Relaxed surfaces of NbS2ICl (P-1)

Miller indices refer to the conventional cell with roughly a = 6.5 Å, b = 6.9 Å, c = 8.0 Å, alpha = 89.9°, beta = 70.1°, gamma = 62.2°. A slab's termination, or an adsorbate's site, needn't be the most stable one. Unless it was free, the lattice is the bulk crystal's, which may come from another functional.

A (001) slab (4 Cl, 4 I, 4 Nb and 8 S atoms), relaxed in r2SCAN+rVV10:
20
Lattice="6.4564 0 0 -3.1254 5.9374 0 0 0 25.4027" pbc="T T F"
S -1.966 5.608 7.376
I 3.623 2.351 7.691
Cl 1.144 4.819 7.973
S 0.434 1.112 8.584
Nb 2.547 0.142 9.399
Nb 3.347 4.741 9.403
S -0.996 3.778 10.241
Cl 4.743 0.066 10.821
I 2.288 2.534 11.123
S -1.735 5.232 11.428
S 0.613 4.523 13.974
I -0.284 1.284 14.279
Cl 3.717 3.752 14.582
S 3 0.039 15.161
Nb -0.543 3.676 16.004
Nb 1.987 5.015 15.999
S 1.57 2.706 16.819
Cl -2.266 4.936 17.43
I 4.837 1.467 17.712
S 0.844 4.147 18.027

A (102) slab (8 Cl, 8 I, 8 Nb and 16 S atoms), relaxed in r2SCAN+rVV10:
40
Lattice="6.8079 0 0 0.8205 10.7465 0 0 0 28.525" pbc="T T F"
S 4.297 6.165 7.414
S 5.138 7.998 7.583
Cl 2.502 9.812 7.622
I 1.003 5.748 8.08
Nb 2.921 7.751 8.706
Nb 5.363 6.626 9.63
Cl 5.095 4.08 9.757
I 7.309 8.742 10.194
S 0.61 1.673 10.796
S 4.056 8.401 10.798
S 1.504 3.477 10.944
S 3.198 6.564 10.86
I 4.144 1.211 11.552
Cl 6.379 5.905 11.934
Nb 6.104 3.361 12.073
Nb 1.702 2.132 13.005
Cl 2.263 10.337 13.19
I 3.66 4.271 13.538
S 6.302 2.028 14.14
S 0.394 3.828 14.263
S 4.577 7.959 14.262
S 5.477 9.759 14.385
I 1.312 7.515 14.987
Cl 2.708 1.45 15.335
Nb 3.27 9.654 15.52
Nb 5.675 8.426 16.452
Cl 5.4 5.881 16.591
I 0.828 10.576 16.973
S 3.467 8.31 17.581
S 0.916 3.385 17.727
S 1.774 5.222 17.665
S 4.361 10.114 17.729
I 4.471 3.044 18.331
Cl 6.684 7.706 18.768
Nb 6.416 5.161 18.895
Nb 2.05 4.035 19.819
I 3.968 6.039 20.445
Cl 2.47 1.974 20.903
S 6.641 3.789 20.942
S 0.674 5.622 21.111
